Relaxed structures from a DFT study of these cases:
- As in place of one Si atom in the top plane of the Si-terminated tetragonal WSi2(112) surface
- As in place of one Si atom 0.5 Å below the Si-terminated tetragonal WSi2(112) surface
- As in place of one Si atom 2.5 Å below the Si-terminated tetragonal WSi2(112) surface
- As in place of one Si atom 4.4 Å below the Si-terminated tetragonal WSi2(112) surface

They can include metastable forms, forms that only their symmetry keeps from distorting, and reference structures, such as a clean host or a free molecule. Many lattices were held, and may come from another functional. Learned potentials proposed many of the starting structures, and made any amorphous part.

A slab (1 As, 47 Si and 20 W atoms), relaxed in rev-vdW-DF2 with the first 20 atoms held:
68
Lattice="9.1245 0 0 -4.5622 9.0855 0 0 0 24" pbc="T T F"
Si 2.281 3.577 5.5
Si 6.843 3.577 5.5
Si -2.281 8.12 5.5
Si 2.281 8.12 5.5
Si 0 2.423 6.17
Si 4.562 2.423 6.17
Si 0 6.966 6.17
Si 4.562 6.966 6.17
W 2.281 1.302 6.821
W 6.843 1.302 6.821
W -2.281 5.844 6.821
W 2.281 5.844 6.821
Si 0 0.18 7.473
Si 4.562 0.18 7.473
Si 0 4.723 7.473
Si 4.562 4.723 7.473
Si 2.281 3.569 8.143
Si 6.843 3.569 8.143
Si -2.281 8.111 8.143
Si 2.281 8.111 8.143
W 0 2.439 8.813
W 4.562 2.439 8.812
W 0.001 6.981 8.813
W 4.561 6.981 8.814
Si 2.28 1.302 9.419
Si 6.843 1.303 9.418
Si -2.281 5.844 9.42
Si 2.28 5.845 9.421
Si 0.003 0.159 10.112
Si 4.562 0.157 10.109
Si 0 4.699 10.11
Si 4.566 4.698 10.108
W 2.282 3.573 10.761
W 6.844 3.573 10.765
W -2.283 8.112 10.756
W 2.282 8.115 10.764
Si 4.568 2.447 11.455
Si -0.003 2.451 11.464
Si 0.004 6.987 11.461
Si 4.561 6.989 11.463
Si 2.283 1.297 12.097
Si 6.847 1.3 12.102
Si -2.278 5.837 12.095
Si 2.282 5.839 12.108
W 0.009 0.163 12.733
W 4.56 0.158 12.724
W -0.004 4.702 12.741
W 4.568 4.695 12.743
Si 2.287 3.554 13.336
Si -2.276 8.096 13.345
Si 6.838 3.557 13.394
Si 2.285 8.1 13.353
Si 4.57 2.439 14.207
Si -0.027 2.462 14.249
Si 0.002 7.02 14.251
Si 4.56 7.022 14.252
W 6.842 1.278 14.647
W 2.292 1.269 14.668
W -2.274 5.825 14.657
W 2.292 5.808 14.674
Si 4.552 0.189 15.347
Si 4.562 4.752 15.343
Si -0.02 0.198 15.356
Si -0.049 4.752 15.364
Si 2.038 3.478 15.812
Si -2.384 8.023 15.86
Si 2.194 8.048 15.853
As 6.566 3.495 16.202

A slab (1 As, 47 Si and 20 W atoms), relaxed in rev-vdW-DF2 with the first 20 atoms held:
68
Lattice="9.1245 0 0 -4.5622 9.0855 0 0 0 24" pbc="T T F"
Si 2.281 3.577 5.5
Si 6.843 3.577 5.5
Si -2.281 8.12 5.5
Si 2.281 8.12 5.5
Si 0 2.423 6.17
Si 4.562 2.423 6.17
Si 0 6.966 6.17
Si 4.562 6.966 6.17
W 2.281 1.302 6.821
W 6.843 1.302 6.821
W -2.281 5.844 6.821
W 2.281 5.844 6.821
Si 0 0.18 7.473
Si 4.562 0.18 7.473
Si 0 4.723 7.473
Si 4.562 4.723 7.473
Si 2.281 3.569 8.143
Si 6.843 3.569 8.143
Si -2.281 8.111 8.143
Si 2.281 8.111 8.143
W 0 2.437 8.818
W 4.562 2.438 8.812
W 0 6.983 8.814
W 4.563 6.984 8.815
Si 2.281 1.302 9.42
Si 6.843 1.302 9.42
Si -2.282 5.844 9.418
Si 2.281 5.844 9.419
Si 0.001 0.157 10.111
Si 4.564 0.158 10.105
Si 0.002 4.698 10.107
Si 4.564 4.7 10.108
W 2.279 3.57 10.761
W 6.847 3.57 10.761
W -2.289 8.118 10.769
W 2.291 8.118 10.768
Si 0 6.989 11.448
Si 0.001 2.441 11.461
Si 4.563 2.448 11.458
Si 4.563 6.994 11.464
Si 2.293 1.293 12.101
Si 6.836 1.294 12.101
Si -2.279 5.839 12.096
Si 2.283 5.839 12.097
W 4.565 0.156 12.721
W 0.002 4.709 12.728
W 4.563 4.706 12.731
W 0.003 0.161 12.796
Si 2.284 3.554 13.352
Si 6.846 3.556 13.353
Si -2.296 8.092 13.366
Si 2.299 8.092 13.363
Si -0.003 2.484 14.213
Si 4.561 2.493 14.236
Si 0.002 7.011 14.192
Si 4.565 6.978 14.242
W 2.297 1.263 14.66
W 6.837 1.263 14.658
W -2.268 5.801 14.658
W 2.276 5.798 14.661
Si 4.565 0.247 15.327
Si -0.014 4.703 15.348
Si 4.552 4.723 15.359
As 0.005 0.162 15.528
Si 2.194 3.473 15.88
Si 6.745 3.478 15.883
Si -2.004 7.972 15.893
Si 2.005 7.974 15.882

A slab (1 As, 47 Si and 20 W atoms), relaxed in rev-vdW-DF2 with the first 20 atoms held:
68
Lattice="9.1245 0 0 -4.5622 9.0855 0 0 0 24" pbc="T T F"
Si 2.281 3.577 5.5
Si 6.843 3.577 5.5
Si -2.281 8.12 5.5
Si 2.281 8.12 5.5
Si 0 2.423 6.17
Si 4.562 2.423 6.17
Si 0 6.966 6.17
Si 4.562 6.966 6.17
W 2.281 1.302 6.821
W 6.843 1.302 6.821
W -2.281 5.844 6.821
W 2.281 5.844 6.821
Si 0 0.18 7.473
Si 4.562 0.18 7.473
Si 0 4.723 7.473
Si 4.562 4.723 7.473
Si 2.281 3.569 8.143
Si 6.843 3.569 8.143
Si -2.281 8.111 8.143
Si 2.281 8.111 8.143
W -0.004 2.436 8.817
W 4.568 2.436 8.813
W -0.003 6.981 8.813
W 4.564 6.983 8.813
Si 2.281 1.296 9.417
Si 6.843 1.294 9.419
Si -2.281 5.845 9.416
Si 2.281 5.843 9.416
Si 0.002 0.148 10.119
Si 4.559 0.15 10.114
Si 0.006 4.7 10.108
Si 4.563 4.702 10.109
W 2.284 3.565 10.745
W 6.846 3.566 10.762
W -2.287 8.112 10.778
W 2.285 8.109 10.762
Si 0.01 2.433 11.467
Si 4.56 2.437 11.463
Si -0.004 6.993 11.467
Si 4.564 7.002 11.483
Si 2.286 1.281 12.093
Si 6.834 1.273 12.075
Si -2.28 5.836 12.076
Si 2.284 5.844 12.088
W 4.576 0.157 12.733
W 0.012 4.697 12.711
W 4.56 4.705 12.712
W -0.018 0.165 12.791
Si 2.283 3.537 13.33
Si 6.865 3.545 13.323
Si 2.294 8.09 13.413
Si -2.279 8.101 13.477
Si 0.007 2.425 14.248
Si 4.598 2.445 14.219
Si -0.044 6.976 14.203
Si 4.57 6.963 14.255
W 2.338 1.313 14.617
W -2.276 5.756 14.594
W 2.271 5.785 14.625
W 6.845 1.278 14.673
Si -0.007 4.728 15.311
Si 4.535 4.736 15.324
Si 0.384 0.026 15.438
Si 4.491 0.186 15.4
Si 2.256 3.491 15.818
Si 6.752 3.525 15.792
Si 1.883 7.937 15.926
As 7.822 0.403 17.042

A slab (1 As, 47 Si and 20 W atoms), relaxed in rev-vdW-DF2 with the first 20 atoms held:
68
Lattice="9.1245 0 0 -4.5622 9.0855 0 0 0 24" pbc="T T F"
Si 2.281 3.577 5.5
Si 6.843 3.577 5.5
Si -2.281 8.12 5.5
Si 2.281 8.12 5.5
Si 0 2.423 6.17
Si 4.562 2.423 6.17
Si 0 6.966 6.17
Si 4.562 6.966 6.17
W 2.281 1.302 6.821
W 6.843 1.302 6.821
W -2.281 5.844 6.821
W 2.281 5.844 6.821
Si 0 0.18 7.473
Si 4.562 0.18 7.473
Si 0 4.723 7.473
Si 4.562 4.723 7.473
Si 2.281 3.569 8.143
Si 6.843 3.569 8.143
Si -2.281 8.111 8.143
Si 2.281 8.111 8.143
W 0 2.439 8.816
W 4.562 2.439 8.816
W 0.001 6.983 8.816
W 4.561 6.982 8.816
Si 2.281 1.304 9.42
Si 6.843 1.302 9.415
Si -2.281 5.847 9.416
Si 2.281 5.842 9.419
Si 0.004 0.157 10.11
Si 4.561 0.157 10.11
Si 0.002 4.701 10.108
Si 4.564 4.701 10.108
W 2.282 3.574 10.768
W 6.844 3.574 10.752
W -2.281 8.12 10.766
W 2.282 8.11 10.766
Si 0.008 2.444 11.46
Si 4.555 2.444 11.459
Si 0.009 6.992 11.469
Si 4.556 6.992 11.468
Si 2.283 1.295 12.111
Si 6.845 1.254 12.073
Si 2.283 5.839 12.105
Si -2.279 5.879 12.078
W 0 0.162 12.742
W 4.567 0.161 12.742
W 0 4.7 12.734
W 4.567 4.7 12.734
Si 2.283 3.551 13.359
As 6.845 3.554 13.391
Si -2.279 8.101 13.367
Si 2.283 8.09 13.37
Si 0.026 2.445 14.317
Si 4.537 2.445 14.313
Si 0.001 7.011 14.272
Si 4.562 7.011 14.271
W 2.286 1.258 14.68
W 6.847 1.252 14.673
W -2.277 5.822 14.667
W 2.286 5.799 14.67
Si -0.013 0.157 15.369
Si 4.559 0.158 15.37
Si -0.021 4.714 15.363
Si 4.57 4.716 15.361
Si 2.221 3.482 15.894
Si -2.346 8.027 15.904
Si 2.215 8.021 15.905
Si 6.762 3.471 16.063

A slab (1 As, 47 Si and 20 W atoms), relaxed in rev-vdW-DF2 with the first 20 atoms held:
68
Lattice="9.1245 0 0 -4.5622 9.0855 0 0 0 24" pbc="T T F"
Si 2.281 3.577 5.5
Si 6.843 3.577 5.5
Si -2.281 8.12 5.5
Si 2.281 8.12 5.5
Si 0 2.423 6.17
Si 4.562 2.423 6.17
Si 0 6.966 6.17
Si 4.562 6.966 6.17
W 2.281 1.302 6.821
W 6.843 1.302 6.821
W -2.281 5.844 6.821
W 2.281 5.844 6.821
Si 0 0.18 7.473
Si 4.562 0.18 7.473
Si 0 4.723 7.473
Si 4.562 4.723 7.473
Si 2.281 3.569 8.143
Si 6.843 3.569 8.143
Si -2.281 8.111 8.143
Si 2.281 8.111 8.143
W 0 2.441 8.821
W 4.563 2.44 8.828
W 0 6.976 8.814
W 4.562 6.987 8.818
Si 2.274 1.299 9.419
Si 6.851 1.299 9.419
Si -2.276 5.848 9.423
Si 2.276 5.848 9.423
Si 4.565 0.111 10.082
Si 0.002 0.154 10.113
Si 0.002 4.703 10.111
Si 4.564 4.745 10.091
W 2.278 3.573 10.768
W 6.848 3.573 10.768
W -2.278 8.116 10.771
W 2.281 8.116 10.772
Si 0.002 2.45 11.469
As 4.564 2.441 11.484
Si 0.002 6.987 11.481
Si 4.564 6.991 11.482
Si 2.234 1.276 12.125
Si 6.896 1.277 12.125
Si -2.279 5.836 12.11
Si 2.284 5.837 12.11
W 0.003 0.149 12.744
W 4.565 0.138 12.744
W 0.004 4.698 12.734
W 4.566 4.695 12.735
Si 2.282 3.555 13.378
Si 6.849 3.555 13.379
Si -2.269 8.088 13.371
Si 2.276 8.088 13.372
Si 0.001 2.47 14.276
Si -0.001 7.005 14.262
Si 4.561 7.024 14.287
Si 4.564 2.489 14.404
W 2.29 1.264 14.674
W 6.845 1.265 14.673
W -2.277 5.806 14.673
W 2.289 5.806 14.673
Si -0.013 0.18 15.371
Si 4.549 0.159 15.361
Si -0.005 4.723 15.358
Si 4.56 4.736 15.368
Si 2.185 3.483 15.913
Si 6.824 3.487 15.918
Si -2.383 8.025 15.905
Si 2.176 8.024 15.906
